Relaxed surfaces of Ni31Ge6Si6 (P3)

Miller indices refer to the conventional cell with roughly a = 6.7 Å, c = 12.3 Å. A slab's termination, or an adsorbate's site, needn't be the most stable one. Unless it was free, the lattice is the bulk crystal's, which may come from another functional.

A (0001) slab (12 Ge, 62 Ni and 12 Si atoms), relaxed in RPBE with the first 44 atoms held:
86
Lattice="6.803 0 0 0 11.7831 0 0 0 26.5415" pbc="T T F"
Ge 0 3.928 10.505
Ge 3.401 9.819 10.505
Ge 0 0 10.725
Ge 3.401 5.892 10.725
Ni 2.372 0.206 10.85
Ni 5.439 1.952 10.85
Ni 2.393 3.734 10.85
Ni 5.774 6.097 10.85
Ni 2.037 7.843 10.85
Ni 5.795 9.626 10.85
Ni 0.833 2.057 12.125
Ni 4.767 4.141 12.125
Ni 1.203 5.584 12.125
Ni 4.235 7.949 12.125
Ni 1.365 10.033 12.125
Ni 4.605 11.476 12.125
Ni 3.401 1.964 12.413
Ni 0 7.855 12.413
Si 2.374 0.033 13.231
Si 5.587 2.039 13.231
Si 2.243 3.819 13.231
Si 5.776 5.925 13.231
Si 2.186 7.931 13.231
Si 5.645 9.71 13.231
Ni 0 0 13.646
Ni 3.401 5.892 13.646
Ni 0 3.928 14.021
Ni 3.401 9.819 14.021
Ni 4.402 0.405 14.476
Ni 1.552 1.877 14.476
Ni 4.251 3.609 14.476
Ni 1 6.297 14.476
Ni 4.953 7.768 14.476
Ni 0.85 9.501 14.476
Ni 5.919 2.079 15.623
Ni 2.043 4.087 15.623
Ni 5.643 5.618 15.623
Ni 2.518 7.97 15.623
Ni 5.445 9.979 15.623
Ni 2.242 11.509 15.623
Si 0 0 16.018
Si 3.401 5.892 16.018
Ge 3.401 1.964 16.105
Ge 0 7.855 16.105
Ge 1.317 5.686 7.145
Ge 4.691 4.189 7.156
Ge 1.246 10.129 7.161
Ni 0.052 3.879 8.088
Ni 3.443 9.754 8.125
Ni 6.751 0.06 8.236
Ni 5.177 2.011 8.231
Ni 2.527 3.605 8.212
Ni 3.437 5.966 8.171
Ni 5.935 6.238 8.192
Ni 1.709 7.884 8.162
Ni 2.421 0.23 8.306
Ni 5.924 9.455 8.25
Ni 0.963 1.967 9.429
Ni 4.367 7.826 9.438
Ni 4.635 11.622 9.439
Ni 4.612 4.122 9.563
Ni 1.251 5.747 9.554
Ni 1.201 9.987 9.58
Si 3.377 1.937 9.675
Si 6.77 7.851 9.725
Si 3.368 9.828 16.748
Si 6.777 3.958 16.8
Ni 4.667 0.165 16.986
Ni 1.221 1.743 16.977
Ni 4.611 7.683 16.955
Ni 4.347 3.927 17.101
Ni 1.244 6.068 17.096
Ni 0.945 9.851 17.095
Ni 1.786 3.879 18.243
Ni 5.809 5.674 18.171
Ni 2.524 8.217 18.236
Ni 5.93 2.284 18.267
Ni 3.34 5.83 18.348
Ni 5.107 9.796 18.334
Ni 2.528 11.439 18.295
Ni 0.032 11.709 18.413
Ni 3.46 2.018 18.492
Ni 0.047 7.922 18.454
Ge 4.691 0.175 19.402
Ge 1.276 1.736 19.387
Ge 4.637 7.568 19.377

A (0001) slab with C added as an adsorbate (1 C, 12 Ge, 62 Ni and 12 Si atoms), relaxed in RPBE with the first 65 atoms held:
87
Lattice="6.803 0 0 0 11.7831 0 0 0 26.5415" pbc="T T F"
Ge 4.691 0.175 5.889
Ge 1.276 1.736 5.905
Ge 4.637 7.568 5.915
Ni 3.46 2.018 6.799
Ni 0.047 7.922 6.838
Ni 3.34 5.83 6.943
Ni 0.032 11.709 6.878
Ni 5.93 2.284 7.025
Ni 1.786 3.879 7.048
Ni 5.107 9.796 6.958
Ni 2.528 11.439 6.996
Ni 5.809 5.674 7.121
Ni 2.524 8.217 7.055
Ni 4.347 3.927 8.191
Ni 1.244 6.068 8.195
Ni 0.945 9.851 8.196
Ni 4.667 0.165 8.305
Ni 1.221 1.743 8.315
Ni 4.611 7.683 8.337
Si 6.777 3.958 8.491
Si 3.368 9.828 8.544
Ge 3.401 1.964 9.187
Ge 0 7.855 9.187
Si 0 0 9.273
Si 3.401 5.892 9.273
Ni 5.919 2.079 9.668
Ni 2.043 4.087 9.668
Ni 5.643 5.618 9.668
Ni 2.518 7.97 9.668
Ni 5.445 9.979 9.668
Ni 2.242 11.509 9.668
Ni 4.402 0.405 10.816
Ni 1.552 1.877 10.816
Ni 4.251 3.609 10.816
Ni 1 6.297 10.816
Ni 4.953 7.768 10.816
Ni 0.85 9.501 10.816
Ni 0 3.928 11.27
Ni 3.401 9.819 11.27
Ni 0 0 11.645
Ni 3.401 5.892 11.645
Si 2.374 0.033 12.06
Si 5.587 2.039 12.06
Si 2.243 3.819 12.06
Si 5.776 5.925 12.06
Si 2.186 7.931 12.06
Si 5.645 9.71 12.06
Ni 3.401 1.964 12.879
Ni 0 7.855 12.879
Ni 0.833 2.057 13.167
Ni 4.767 4.141 13.167
Ni 1.203 5.584 13.167
Ni 4.235 7.949 13.167
Ni 1.365 10.033 13.167
Ni 4.605 11.476 13.167
Ni 2.372 0.206 14.442
Ni 5.439 1.952 14.442
Ni 2.393 3.734 14.442
Ni 5.774 6.097 14.442
Ni 2.037 7.843 14.442
Ni 5.795 9.626 14.442
Ge 0 0 14.566
Ge 3.401 5.892 14.566
Ge 0 3.928 14.787
Ge 3.401 9.819 14.787
Si 6.795 7.85 15.531
Si 3.344 1.975 15.62
Ni 4.607 4.129 15.726
Ni 1.264 5.748 15.743
Ni 4.384 7.828 15.834
Ni 1.23 9.988 15.75
Ni 4.59 11.682 15.806
Ni 0.897 1.926 15.932
Ni 2.372 0.269 17.021
Ni 5.211 2.049 17.041
Ni 2.516 3.62 17.088
Ni 3.468 5.98 17.123
Ni 5.974 6.323 17.14
Ni 1.736 7.884 17.135
Ni 0.05 3.925 17.201
Ni 3.586 9.788 17.197
Ni 6.666 11.71 17.208
Ni 6.106 9.19 17.342
C 5.123 10.754 17.346
Ge 4.698 4.2 18.129
Ge 1.35 5.694 18.16
Ge 1.44 10.104 18.185

A (0001) slab with C added as an adsorbate (1 C, 12 Ge, 62 Ni and 12 Si atoms), relaxed in RPBE with the first 65 atoms held:
87
Lattice="6.803 0 0 0 11.7831 0 0 0 26.5415" pbc="T T F"
Ge 4.691 0.175 5.889
Ge 1.276 1.736 5.905
Ge 4.637 7.568 5.915
Ni 3.46 2.018 6.799
Ni 0.047 7.922 6.838
Ni 3.34 5.83 6.943
Ni 0.032 11.709 6.878
Ni 5.93 2.284 7.025
Ni 1.786 3.879 7.048
Ni 5.107 9.796 6.958
Ni 2.528 11.439 6.996
Ni 5.809 5.674 7.121
Ni 2.524 8.217 7.055
Ni 4.347 3.927 8.191
Ni 1.244 6.068 8.195
Ni 0.945 9.851 8.196
Ni 4.667 0.165 8.305
Ni 1.221 1.743 8.315
Ni 4.611 7.683 8.337
Si 6.777 3.958 8.491
Si 3.368 9.828 8.544
Ge 3.401 1.964 9.187
Ge 0 7.855 9.187
Si 0 0 9.273
Si 3.401 5.892 9.273
Ni 5.919 2.079 9.668
Ni 2.043 4.087 9.668
Ni 5.643 5.618 9.668
Ni 2.518 7.97 9.668
Ni 5.445 9.979 9.668
Ni 2.242 11.509 9.668
Ni 4.402 0.405 10.816
Ni 1.552 1.877 10.816
Ni 4.251 3.609 10.816
Ni 1 6.297 10.816
Ni 4.953 7.768 10.816
Ni 0.85 9.501 10.816
Ni 0 3.928 11.27
Ni 3.401 9.819 11.27
Ni 0 0 11.645
Ni 3.401 5.892 11.645
Si 2.374 0.033 12.06
Si 5.587 2.039 12.06
Si 2.243 3.819 12.06
Si 5.776 5.925 12.06
Si 2.186 7.931 12.06
Si 5.645 9.71 12.06
Ni 3.401 1.964 12.879
Ni 0 7.855 12.879
Ni 0.833 2.057 13.167
Ni 4.767 4.141 13.167
Ni 1.203 5.584 13.167
Ni 4.235 7.949 13.167
Ni 1.365 10.033 13.167
Ni 4.605 11.476 13.167
Ni 2.372 0.206 14.442
Ni 5.439 1.952 14.442
Ni 2.393 3.734 14.442
Ni 5.774 6.097 14.442
Ni 2.037 7.843 14.442
Ni 5.795 9.626 14.442
Ge 0 0 14.566
Ge 3.401 5.892 14.566
Ge 0 3.928 14.787
Ge 3.401 9.819 14.787
Si 0.027 7.846 15.474
Si 3.355 1.938 15.689
Ni 4.587 4.139 15.719
Ni 4.411 7.813 15.65
Ni 1.194 9.946 15.75
Ni 1.265 5.777 15.785
Ni 0.961 1.981 15.939
Ni 4.598 11.619 15.853
Ni 2.394 0.104 16.972
Ni 5.213 2.041 17.047
Ni 6.696 11.777 17.036
Ni 2.501 3.769 17.072
Ni 6.793 3.978 17.193
Ni 5.915 9.186 17.215
Ni 3.391 9.438 17.247
Ni 5.919 6.545 17.316
Ni 1.405 7.872 17.337
Ni 3.453 6.286 17.37
C 4.516 7.907 17.518
Ge 4.653 4.283 18.094
Ge 1.287 5.651 18.222
Ge 1.198 10.15 18.183

A (0001) slab with C added as an adsorbate (1 C, 12 Ge, 62 Ni and 12 Si atoms), relaxed in RPBE with the first 65 atoms held:
87
Lattice="6.803 0 0 0 11.7831 0 0 0 26.5415" pbc="T T F"
Ge 4.691 4.189 5.906
Ge 1.317 5.686 5.895
Ge 1.246 10.129 5.911
Ni 0.052 3.879 6.838
Ni 3.437 5.966 6.921
Ni 5.935 6.238 6.942
Ni 1.709 7.884 6.912
Ni 3.443 9.754 6.875
Ni 6.751 0.06 6.986
Ni 5.177 2.011 6.981
Ni 2.527 3.605 6.962
Ni 5.924 9.455 7
Ni 2.421 0.23 7.056
Ni 0.963 1.967 8.179
Ni 4.367 7.826 8.188
Ni 4.635 11.622 8.189
Ni 4.612 4.122 8.313
Ni 1.251 5.747 8.304
Ni 1.201 9.987 8.33
Si 3.377 1.937 8.425
Si 6.77 7.851 8.475
Ge 0 3.928 9.255
Ge 3.401 9.819 9.255
Ge 0 0 9.475
Ge 3.401 5.892 9.475
Ni 2.372 0.206 9.6
Ni 5.439 1.952 9.6
Ni 2.393 3.734 9.6
Ni 5.774 6.097 9.6
Ni 2.037 7.843 9.6
Ni 5.795 9.626 9.6
Ni 0.833 2.057 10.875
Ni 4.767 4.141 10.875
Ni 1.203 5.584 10.875
Ni 4.235 7.949 10.875
Ni 1.365 10.033 10.875
Ni 4.605 11.476 10.875
Ni 3.401 1.964 11.163
Ni 0 7.855 11.163
Si 2.374 0.033 11.981
Si 5.587 2.039 11.981
Si 2.243 3.819 11.981
Si 5.776 5.925 11.981
Si 2.186 7.931 11.981
Si 5.645 9.71 11.981
Ni 0 0 12.396
Ni 3.401 5.892 12.396
Ni 0 3.928 12.771
Ni 3.401 9.819 12.771
Ni 4.402 0.405 13.226
Ni 1.552 1.877 13.226
Ni 4.251 3.609 13.226
Ni 1 6.297 13.226
Ni 4.953 7.768 13.226
Ni 0.85 9.501 13.226
Ni 5.919 2.079 14.373
Ni 2.043 4.087 14.373
Ni 5.643 5.618 14.373
Ni 2.518 7.97 14.373
Ni 5.445 9.979 14.373
Ni 2.242 11.509 14.373
Si 0 0 14.768
Si 3.401 5.892 14.768
Ge 3.401 1.964 14.855
Ge 0 7.855 14.855
Si 3.393 9.825 15.472
Si 6.746 3.92 15.554
Ni 4.678 0.164 15.744
Ni 1.219 1.734 15.728
Ni 4.622 7.69 15.738
Ni 1.191 6.017 15.809
Ni 0.966 9.848 15.819
Ni 4.284 3.969 15.909
Ni 5.917 2.267 17.022
Ni 1.816 3.846 16.975
Ni 5.758 5.644 16.958
Ni 5.136 9.798 17.097
Ni 2.575 11.344 17.098
Ni 3.455 1.971 17.239
Ni 3.251 5.978 17.205
Ni 0.182 7.909 17.228
Ni 0.067 11.691 17.166
Ni 2.709 8.51 17.329
C 1.718 6.949 17.364
Ge 1.281 1.725 18.136
Ge 4.729 0.171 18.166
Ge 4.834 7.583 18.183

A (0001) slab with O added as an adsorbate (12 Ge, 62 Ni, 1 O and 12 Si atoms), relaxed in RPBE with the first 65 atoms held:
87
Lattice="6.803 0 0 0 11.7831 0 0 0 26.5415" pbc="T T F"
Ge 4.691 0.175 5.889
Ge 1.276 1.736 5.905
Ge 4.637 7.568 5.915
Ni 3.46 2.018 6.799
Ni 0.047 7.922 6.838
Ni 3.34 5.83 6.943
Ni 0.032 11.709 6.878
Ni 5.93 2.284 7.025
Ni 1.786 3.879 7.048
Ni 5.107 9.796 6.958
Ni 2.528 11.439 6.996
Ni 5.809 5.674 7.121
Ni 2.524 8.217 7.055
Ni 4.347 3.927 8.191
Ni 1.244 6.068 8.195
Ni 0.945 9.851 8.196
Ni 4.667 0.165 8.305
Ni 1.221 1.743 8.315
Ni 4.611 7.683 8.337
Si 6.777 3.958 8.491
Si 3.368 9.828 8.544
Ge 3.401 1.964 9.187
Ge 0 7.855 9.187
Si 0 0 9.273
Si 3.401 5.892 9.273
Ni 5.919 2.079 9.668
Ni 2.043 4.087 9.668
Ni 5.643 5.618 9.668
Ni 2.518 7.97 9.668
Ni 5.445 9.979 9.668
Ni 2.242 11.509 9.668
Ni 4.402 0.405 10.816
Ni 1.552 1.877 10.816
Ni 4.251 3.609 10.816
Ni 1 6.297 10.816
Ni 4.953 7.768 10.816
Ni 0.85 9.501 10.816
Ni 0 3.928 11.27
Ni 3.401 9.819 11.27
Ni 0 0 11.645
Ni 3.401 5.892 11.645
Si 2.374 0.033 12.06
Si 5.587 2.039 12.06
Si 2.243 3.819 12.06
Si 5.776 5.925 12.06
Si 2.186 7.931 12.06
Si 5.645 9.71 12.06
Ni 3.401 1.964 12.879
Ni 0 7.855 12.879
Ni 0.833 2.057 13.167
Ni 4.767 4.141 13.167
Ni 1.203 5.584 13.167
Ni 4.235 7.949 13.167
Ni 1.365 10.033 13.167
Ni 4.605 11.476 13.167
Ni 2.372 0.206 14.442
Ni 5.439 1.952 14.442
Ni 2.393 3.734 14.442
Ni 5.774 6.097 14.442
Ni 2.037 7.843 14.442
Ni 5.795 9.626 14.442
Ge 0 0 14.566
Ge 3.401 5.892 14.566
Ge 0 3.928 14.787
Ge 3.401 9.819 14.787
Si 3.379 1.94 15.563
Si 6.775 7.853 15.553
Ni 1.24 5.72 15.741
Ni 1.201 10.019 15.723
Ni 4.626 4.133 15.751
Ni 4.402 7.835 15.837
Ni 1.005 1.953 15.853
Ni 4.676 11.607 15.853
Ni 2.522 0.201 16.986
Ni 5.956 9.466 17.044
Ni 2.554 3.643 17.065
Ni 3.39 6.049 17.08
Ni 5.931 6.203 17.088
Ni 1.647 7.887 17.148
Ni 6.798 0.06 17.154
Ni 3.474 9.714 17.166
Ni 4.893 2.055 17.256
Ni 0.001 3.808 17.31
O 6.753 1.874 17.604
Ge 1.302 10.095 18.146
Ge 4.594 4.382 18.196
Ge 1.288 5.681 18.155

A (0001) slab with O added as an adsorbate (12 Ge, 62 Ni, 1 O and 12 Si atoms), relaxed in RPBE with the first 65 atoms held:
87
Lattice="6.803 0 0 0 11.7831 0 0 0 26.5415" pbc="T T F"
Ge 4.691 4.189 5.906
Ge 1.317 5.686 5.895
Ge 1.246 10.129 5.911
Ni 0.052 3.879 6.838
Ni 3.437 5.966 6.921
Ni 5.935 6.238 6.942
Ni 1.709 7.884 6.912
Ni 3.443 9.754 6.875
Ni 6.751 0.06 6.986
Ni 5.177 2.011 6.981
Ni 2.527 3.605 6.962
Ni 5.924 9.455 7
Ni 2.421 0.23 7.056
Ni 0.963 1.967 8.179
Ni 4.367 7.826 8.188
Ni 4.635 11.622 8.189
Ni 4.612 4.122 8.313
Ni 1.251 5.747 8.304
Ni 1.201 9.987 8.33
Si 3.377 1.937 8.425
Si 6.77 7.851 8.475
Ge 0 3.928 9.255
Ge 3.401 9.819 9.255
Ge 0 0 9.475
Ge 3.401 5.892 9.475
Ni 2.372 0.206 9.6
Ni 5.439 1.952 9.6
Ni 2.393 3.734 9.6
Ni 5.774 6.097 9.6
Ni 2.037 7.843 9.6
Ni 5.795 9.626 9.6
Ni 0.833 2.057 10.875
Ni 4.767 4.141 10.875
Ni 1.203 5.584 10.875
Ni 4.235 7.949 10.875
Ni 1.365 10.033 10.875
Ni 4.605 11.476 10.875
Ni 3.401 1.964 11.163
Ni 0 7.855 11.163
Si 2.374 0.033 11.981
Si 5.587 2.039 11.981
Si 2.243 3.819 11.981
Si 5.776 5.925 11.981
Si 2.186 7.931 11.981
Si 5.645 9.71 11.981
Ni 0 0 12.396
Ni 3.401 5.892 12.396
Ni 0 3.928 12.771
Ni 3.401 9.819 12.771
Ni 4.402 0.405 13.226
Ni 1.552 1.877 13.226
Ni 4.251 3.609 13.226
Ni 1 6.297 13.226
Ni 4.953 7.768 13.226
Ni 0.85 9.501 13.226
Ni 5.919 2.079 14.373
Ni 2.043 4.087 14.373
Ni 5.643 5.618 14.373
Ni 2.518 7.97 14.373
Ni 5.445 9.979 14.373
Ni 2.242 11.509 14.373
Si 0 0 14.768
Si 3.401 5.892 14.768
Ge 3.401 1.964 14.855
Ge 0 7.855 14.855
Si 3.398 9.839 15.449
Si 6.761 3.936 15.563
Ni 4.683 0.166 15.742
Ni 1.223 1.718 15.728
Ni 4.615 7.69 15.726
Ni 1.186 6.009 15.824
Ni 0.947 9.848 15.816
Ni 4.299 3.947 15.893
Ni 1.852 3.813 16.947
Ni 5.702 5.669 16.908
Ni 5.935 2.262 17.018
Ni 5.134 9.789 17.08
Ni 2.589 11.332 17.093
Ni 3.475 1.953 17.242
Ni 3.271 5.962 17.155
Ni 0.154 7.899 17.233
Ni 2.706 8.518 17.221
Ni 0.072 11.686 17.172
O 1.694 6.94 17.645
Ge 1.3 1.711 18.138
Ge 4.739 0.154 18.168
Ge 4.825 7.612 18.183

A (0001) slab with O added as an adsorbate (12 Ge, 62 Ni, 1 O and 12 Si atoms), relaxed in RPBE with the first 65 atoms held:
87
Lattice="6.803 0 0 0 11.7831 0 0 0 26.5415" pbc="T T F"
Ge 4.691 0.175 5.889
Ge 1.276 1.736 5.905
Ge 4.637 7.568 5.915
Ni 3.46 2.018 6.799
Ni 0.047 7.922 6.838
Ni 3.34 5.83 6.943
Ni 0.032 11.709 6.878
Ni 5.93 2.284 7.025
Ni 1.786 3.879 7.048
Ni 5.107 9.796 6.958
Ni 2.528 11.439 6.996
Ni 5.809 5.674 7.121
Ni 2.524 8.217 7.055
Ni 4.347 3.927 8.191
Ni 1.244 6.068 8.195
Ni 0.945 9.851 8.196
Ni 4.667 0.165 8.305
Ni 1.221 1.743 8.315
Ni 4.611 7.683 8.337
Si 6.777 3.958 8.491
Si 3.368 9.828 8.544
Ge 3.401 1.964 9.187
Ge 0 7.855 9.187
Si 0 0 9.273
Si 3.401 5.892 9.273
Ni 5.919 2.079 9.668
Ni 2.043 4.087 9.668
Ni 5.643 5.618 9.668
Ni 2.518 7.97 9.668
Ni 5.445 9.979 9.668
Ni 2.242 11.509 9.668
Ni 4.402 0.405 10.816
Ni 1.552 1.877 10.816
Ni 4.251 3.609 10.816
Ni 1 6.297 10.816
Ni 4.953 7.768 10.816
Ni 0.85 9.501 10.816
Ni 0 3.928 11.27
Ni 3.401 9.819 11.27
Ni 0 0 11.645
Ni 3.401 5.892 11.645
Si 2.374 0.033 12.06
Si 5.587 2.039 12.06
Si 2.243 3.819 12.06
Si 5.776 5.925 12.06
Si 2.186 7.931 12.06
Si 5.645 9.71 12.06
Ni 3.401 1.964 12.879
Ni 0 7.855 12.879
Ni 0.833 2.057 13.167
Ni 4.767 4.141 13.167
Ni 1.203 5.584 13.167
Ni 4.235 7.949 13.167
Ni 1.365 10.033 13.167
Ni 4.605 11.476 13.167
Ni 2.372 0.206 14.442
Ni 5.439 1.952 14.442
Ni 2.393 3.734 14.442
Ni 5.774 6.097 14.442
Ni 2.037 7.843 14.442
Ni 5.795 9.626 14.442
Ge 0 0 14.566
Ge 3.401 5.892 14.566
Ge 0 3.928 14.787
Ge 3.401 9.819 14.787
Si 3.344 1.968 15.54
Si 6.791 7.835 15.511
Ni 4.623 4.113 15.74
Ni 1.252 5.735 15.738
Ni 1.204 10.013 15.729
Ni 0.961 1.945 15.848
Ni 4.39 7.821 15.828
Ni 4.648 11.604 15.941
Ni 2.406 0.224 17.001
Ni 2.523 3.611 17.075
Ni 3.428 5.996 17.098
Ni 5.95 6.289 17.126
Ni 6.007 9.29 17.085
Ni 0.008 0 17.189
Ni 5.011 2.071 17.159
Ni 0.032 3.884 17.193
Ni 1.652 7.854 17.15
Ni 3.448 9.657 17.151
O 5.104 0.338 17.753
Ge 4.689 4.288 18.152
Ge 1.324 5.655 18.153
Ge 1.325 10.049 18.165
